Relaxed structures: I-42d SiO2(001) on Ia-3 AgSbF6(100)

4 cells of SiO2(001) on 1 of AgSbF6(100), with [010] along [001]; the film is strained by −1.9% and −1.9% in the plane and +1.0% along its normal. The learned potential PET-MAD placed the film on the substrate, for up to three pairs of terminations. DFT then relaxed up to 6 Å on each side of the interface, with the rest of the substrate held and the rest of the film rigid, and the same atoms of each slab alone.

The interface (16 Ag, 96 F, 80 O, 16 Sb and 40 Si atoms), relaxed in r2SCAN+rVV10:
248
Lattice="9.5874 0 0 0 9.5874 0 0 0 50.4" pbc="T T F"
F 8.573 4.522 6.521
F 5.803 5.048 6.507
F 3.6 0.522 6.596
Ag 7.085 2.76 6.556
Ag 7.288 6.815 6.585
F 1.196 9.054 6.602
F 9.157 1.594 6.824
F 5.216 7.994 6.806
F 4.161 3.137 7.006
F 0.634 6.43 7.001
F 6.161 0.838 7.226
F 8.225 8.738 7.231
F 1.476 3.79 7.332
F 3.311 5.788 7.339
Sb 0.107 0.149 7.949
Sb 4.688 9.434 7.944
Sb 4.628 4.653 8.011
Sb 0.164 4.925 8.016
F 1.503 1.18 8.714
F 6.129 3.644 8.693
F 8.264 5.944 8.714
F 3.296 8.403 8.714
F 8.998 3.462 8.984
F 5.382 6.12 8.976
F 4.327 1.299 9.129
F 0.467 8.282 9.129
F 8.48 0.787 9.288
F 5.905 8.799 9.281
F 3.61 4.159 9.531
F 1.195 5.427 9.525
Ag 7.347 2.514 10.523
Ag 7.018 7.061 10.528
Ag 2.613 2.215 10.573
Ag 2.176 7.374 10.576
F 1.093 0.587 11.431
F 5.887 4.206 11.431
F 8.494 5.381 11.431
F 3.7 9 11.431
F 5.381 1.442 11.779
F 0.587 3.352 11.779
F 4.206 6.236 11.779
F 9 8.146 11.779
F 8.146 1.093 12.285
F 3.352 3.7 12.285
F 1.442 5.887 12.285
F 6.236 8.494 12.285
Sb 0 0 12.872
Sb 4.794 0 12.872
Sb 0 4.794 12.872
Sb 4.794 4.794 12.872
F 3.352 1.093 13.46
F 8.146 3.7 13.46
F 6.236 5.887 13.46
F 1.442 8.494 13.46
F 0.587 1.442 13.966
F 5.381 3.352 13.966
F 9 6.236 13.966
F 4.207 8.146 13.966
F 5.887 0.587 14.314
F 1.093 4.207 14.314
F 3.7 5.381 14.314
F 8.494 9 14.314
Ag 2.397 2.397 15.269
Ag 7.191 2.397 15.269
Ag 2.397 7.191 15.269
Ag 7.191 7.191 15.269
F 3.7 0.587 16.224
F 8.494 4.206 16.224
F 5.887 5.381 16.224
F 1.093 9 16.224
F 9 1.442 16.573
F 4.207 3.352 16.573
F 0.587 6.236 16.573
F 5.381 8.146 16.573
F 6.236 1.093 17.079
F 1.442 3.7 17.079
F 3.352 5.887 17.079
F 8.146 8.494 17.079
Sb 0 0 17.666
Sb 4.794 0 17.666
Sb 0 4.794 17.666
Sb 4.794 4.794 17.666
F 1.442 1.093 18.253
F 6.236 3.7 18.253
F 8.146 5.887 18.253
F 3.352 8.494 18.253
F 4.206 1.442 18.759
F 9 3.352 18.759
F 5.381 6.236 18.759
F 0.587 8.146 18.759
F 8.494 0.587 19.108
F 3.7 4.207 19.108
F 1.093 5.381 19.108
F 5.887 9 19.108
Ag 2.366 2.461 20.01
Ag 7.323 7.346 20.025
Ag 2.404 7.257 20.149
Ag 7.345 2.798 20.43
F 1.452 0.271 20.736
F 8.581 5.548 21.101
F 0.726 3.547 21.192
F 9.163 8.111 21.344
F 4.176 8.627 21.278
F 8.535 1.107 21.569
F 5.737 3.999 21.65
F 1.629 5.856 21.861
F 6.02 0.995 22.066
Sb 0.315 0.016 22.261
Sb 0.129 4.848 22.467
F 4.528 6.162 22.46
F 6.5 8.125 22.758
Sb 5.004 9.22 22.85
F 1.109 1.568 22.948
F 8.346 3.616 22.857
F 1.705 8.478 22.914
F 3.744 0.981 23.172
F 3.634 3.848 23.275
Sb 5.332 4.716 23.395
F 6.959 5.652 23.432
F 9.399 6.277 23.678
F 8.86 9.219 23.78
F 1.114 4.041 23.85
F 4.126 8.198 24.142
F 5.974 3.128 24.188
Ag 2.637 2.32 24.736
F 5.896 0.264 25.012
O 4.92 5.415 25.144
Ag 1.117 7.977 25.272
O 1.278 0.588 25.533
F 1.882 5.418 25.842
O 5.737 7.675 26.332
Si 5.458 6.075 26.492
Si 5.59 9.252 26.506
O 1.077 3.009 26.616
Si 0.888 1.366 26.847
O 4.183 0.354 26.918
Si 1.138 4.576 26.971
O 6.75 5.32 27.135
O 9.345 5.4 27.151
O 8.957 1.268 27.379
O 6.669 0.156 27.564
O 4.255 6 27.553
O 1.812 0.782 28.079
Si 8.036 5.278 28.11
Si 3.402 0.761 28.305
O 2.052 4.692 28.287
Si 7.972 0.565 28.414
Si 3.333 5.548 28.759
O 3.707 2.251 28.853
O 8.341 3.91 28.919
O 8.692 8.876 29.089
O 7.851 6.443 29.216
O 2.738 6.876 29.442
O 3.912 9.265 29.391
O 7.521 1.56 29.603
O 4.17 4.622 29.786
Si 8.279 7.705 30.12
Si 8.127 2.938 30.189
Si 3.639 3.148 30.203
Si 3.424 8.04 30.31
O 2.258 3.402 31.008
O 9.536 7.283 31.046
O 9.436 2.603 31.071
O 7.038 3.647 31.142
O 4.648 7.367 31.11
O 7.086 8.254 31.068
O 4.66 2.422 31.209
O 2.294 8.572 31.306
Si 1.072 3.044 32.052
Si 5.866 3.044 32.052
Si 1.072 7.837 32.052
Si 5.866 7.837 32.052
O 1.634 1.843 32.972
O 6.427 1.843 32.972
O 0.507 4.242 32.973
O 5.301 4.242 32.973
O 1.634 6.637 32.972
O 6.427 6.637 32.972
O 0.507 9.036 32.973
O 5.301 9.036 32.973
Si 1.072 0.646 33.895
Si 5.865 0.646 33.895
Si 1.072 5.44 33.895
Si 5.865 5.44 33.895
O 2.271 0.083 34.815
O 7.064 0.083 34.815
O 4.67 1.21 34.818
O 9.463 1.21 34.818
O 2.271 4.877 34.815
O 7.064 4.877 34.815
O 4.67 6.003 34.818
O 9.463 6.003 34.818
Si 3.469 0.647 35.736
Si 8.263 0.647 35.736
Si 3.469 5.44 35.736
Si 8.263 5.44 35.736
O 2.904 1.845 36.658
O 7.698 1.845 36.658
O 4.03 4.24 36.656
O 8.824 4.24 36.656
O 2.904 6.639 36.658
O 7.698 6.639 36.658
O 4.03 9.034 36.656
O 8.824 9.034 36.656
Si 3.469 3.043 37.579
Si 8.262 3.043 37.579
Si 3.469 7.837 37.579
Si 8.262 7.837 37.579
O 4.684 2.5 38.493
O 9.478 2.5 38.493
O 2.297 3.588 38.537
O 7.09 3.588 38.537
O 4.684 7.294 38.493
O 9.478 7.294 38.493
O 2.297 8.382 38.537
O 7.09 8.382 38.537
Si 1.02 3.177 39.424
Si 5.814 3.177 39.424
Si 1.02 7.971 39.424
Si 5.814 7.971 39.424
O 0.453 4.512 40.118
O 5.246 4.512 40.118
O 0.453 9.306 40.118
O 5.246 9.306 40.118
O 1.419 2.125 40.584
O 6.212 2.125 40.584
O 1.419 6.919 40.584
O 6.212 6.919 40.584
Si 0.781 0.813 41.26
Si 5.575 0.813 41.26
Si 0.781 5.607 41.26
Si 5.575 5.607 41.26
O 4.17 1.122 42.001
O 8.964 1.122 42.001
O 4.17 5.915 42.001
O 8.964 5.915 42.001
O 1.795 0.212 42.358
O 6.589 0.212 42.358
O 1.795 5.006 42.358
O 6.589 5.006 42.358
Si 3.296 0.082 42.878
Si 8.09 0.082 42.878
Si 3.296 4.875 42.878
Si 8.09 4.875 42.878
O 3.81 3.832 43.841
O 8.604 3.832 43.841
O 3.81 8.626 43.841
O 8.604 8.626 43.841

The strained slab of I-42d SiO2(001) alone (80 O and 40 Si atoms), relaxed in r2SCAN+rVV10:
120
Lattice="9.5874 0 0 0 9.5874 0 0 0 32" pbc="T T F"
O 4.686 0.661 7.088
O 0.914 3.066 7.383
Si 5.478 1.246 8.244
O 5.734 2.948 8.232
O 9.301 0.949 8.524
Si 1.023 1.844 8.511
Si 0.653 4.168 8.579
O 8.822 4.951 8.649
O 6.847 0.478 8.742
O 2.274 0.868 8.678
O 4.437 5.397 8.675
O 1.823 5.263 8.775
Si 5.322 4.12 9.179
Si 8.122 0.808 9.613
Si 3.146 5.302 9.65
O 4.712 1.281 9.741
O 0.926 3 9.728
Si 3.292 0.587 9.899
O 6.523 4.724 10.032
Si 8.031 5.325 10.028
O 3.825 3.821 10.309
O 3.49 8.619 10.283
O 7.906 6.879 10.375
O 7.858 2.175 10.463
O 8.636 9.309 10.707
O 2.931 6.223 10.925
O 2.679 1.404 11.188
O 8.861 4.568 11.189
Si 8.266 7.976 11.513
Si 3.341 2.794 11.628
Si 3.376 7.651 11.56
Si 8.329 3.112 11.675
O 4.698 7.319 12.415
O 9.471 7.373 12.414
O 4.671 2.516 12.466
O 2.258 3.602 12.51
O 7.054 8.33 12.516
O 9.449 2.386 12.566
O 7.075 3.534 12.59
O 2.3 8.298 12.559
Si 1.05 3.011 13.441
Si 5.844 3.011 13.441
Si 1.05 7.805 13.441
Si 5.844 7.805 13.441
O 1.611 1.811 14.361
O 6.405 1.811 14.361
O 0.485 4.21 14.362
O 5.279 4.21 14.362
O 1.611 6.605 14.361
O 6.405 6.605 14.361
O 0.485 9.003 14.362
O 5.279 9.003 14.362
Si 1.05 0.614 15.284
Si 5.843 0.614 15.284
Si 1.05 5.407 15.284
Si 5.843 5.407 15.284
O 2.248 0.051 16.204
O 7.042 0.051 16.204
O 4.647 1.177 16.207
O 9.441 1.177 16.207
O 2.248 4.844 16.204
O 7.042 4.844 16.204
O 4.647 5.971 16.207
O 9.441 5.971 16.207
Si 3.447 0.614 17.125
Si 8.241 0.614 17.125
Si 3.447 5.408 17.125
Si 8.241 5.408 17.125
O 2.882 1.813 18.047
O 7.676 1.813 18.047
O 4.008 4.208 18.045
O 8.802 4.208 18.045
O 2.882 6.606 18.047
O 7.676 6.606 18.047
O 4.008 9.002 18.045
O 8.802 9.002 18.045
Si 3.446 3.011 18.968
Si 8.24 3.011 18.968
Si 3.446 7.804 18.968
Si 8.24 7.804 18.968
O 4.662 2.468 19.881
O 9.456 2.468 19.881
O 2.275 3.555 19.926
O 7.068 3.555 19.926
O 4.662 7.261 19.881
O 9.456 7.261 19.881
O 2.275 8.349 19.926
O 7.068 8.349 19.926
Si 0.998 3.145 20.812
Si 5.792 3.145 20.812
Si 0.998 7.938 20.812
Si 5.792 7.938 20.812
O 0.431 4.48 21.507
O 5.224 4.48 21.507
O 0.431 9.273 21.507
O 5.224 9.273 21.507
O 1.397 2.093 21.972
O 6.19 2.093 21.972
O 1.397 6.886 21.972
O 6.19 6.886 21.972
Si 0.759 0.781 22.648
Si 5.553 0.781 22.648
Si 0.759 5.575 22.648
Si 5.553 5.575 22.648
O 4.148 1.089 23.39
O 8.942 1.089 23.39
O 4.148 5.883 23.39
O 8.942 5.883 23.39
O 1.773 0.179 23.747
O 6.566 0.179 23.747
O 1.773 4.973 23.747
O 6.566 4.973 23.747
Si 3.274 0.049 24.267
Si 8.068 0.049 24.267
Si 3.274 4.843 24.267
Si 8.068 4.843 24.267
O 3.788 3.8 25.23
O 8.582 3.8 25.23
O 3.788 8.593 25.23
O 8.582 8.593 25.23
